Relaxed structures: Fm-3m LiCl(100) on P42/nmc ZrO2(001)

1 cell of LiCl(100) on 1 of ZrO2(001), with [01-1] along [100]; the film is strained by +0.1% and +0.1% in the plane and +0.2% along its normal. The learned potential PET-MAD placed the film on the substrate, for up to three pairs of terminations. DFT then relaxed up to 6 Å on each side of the interface, with the rest of the substrate held and the rest of the film rigid, and the same atoms of each slab alone.

The interface (8 Cl, 8 Li, 14 O and 7 Zr atoms), relaxed in r2SCAN+rVV10:
37
Lattice="3.5958 0 0 0 3.5958 0 0 0 50.4" pbc="T T F"
O 1.779 0.008 6.574
Zr 1.781 1.804 7.522
O 3.58 1.808 8.459
O 1.781 0.009 9.191
Zr 3.577 0.001 10.162
O 3.589 1.799 11.167
O 1.796 0 11.771
Zr 1.798 1.798 12.781
O 0 1.798 13.822
O 1.798 0 14.341
Zr 0 0 15.382
O 0 1.798 16.423
O 1.798 0 16.941
Zr 1.798 1.798 17.982
O 3.592 1.804 18.999
O 1.785 0.009 19.591
Zr 3.584 0.018 20.598
O 3.53 1.815 21.575
O 1.721 0.02 22.293
Zr 1.727 1.819 23.239
O 3.523 1.857 24.153
Cl 1.722 0.083 25.961
Li 3.519 1.891 26.042
Li 1.717 0.098 28.526
Cl 3.516 1.893 28.541
Cl 1.717 0.098 31.072
Li 3.515 1.896 31.072
Li 1.717 0.098 33.618
Cl 3.515 1.896 33.618
Cl 1.717 0.098 36.164
Li 3.515 1.896 36.164
Li 1.717 0.098 38.71
Cl 3.515 1.896 38.71
Cl 1.717 0.096 41.228
Li 3.523 1.902 41.294
Li 1.72 0.101 43.658
Cl 3.518 1.894 43.834

The strained slab of Fm-3m LiCl(100) alone (8 Cl and 8 Li atoms), relaxed in r2SCAN+rVV10:
16
Lattice="3.5958 0 0 0 3.5958 0 0 0 32" pbc="T T F"
Cl 1.713 0.101 7.058
Li 3.506 1.901 7.237
Li 1.713 0.104 9.594
Cl 3.509 1.901 9.663
Cl 1.71 0.105 12.18
Li 3.508 1.903 12.18
Li 1.71 0.105 14.726
Cl 3.508 1.903 14.726
Cl 1.71 0.105 17.272
Li 3.508 1.903 17.272
Li 1.71 0.105 19.818
Cl 3.508 1.903 19.818
Cl 1.71 0.102 22.336
Li 3.517 1.909 22.402
Li 1.713 0.108 24.766
Cl 3.511 1.9 24.942
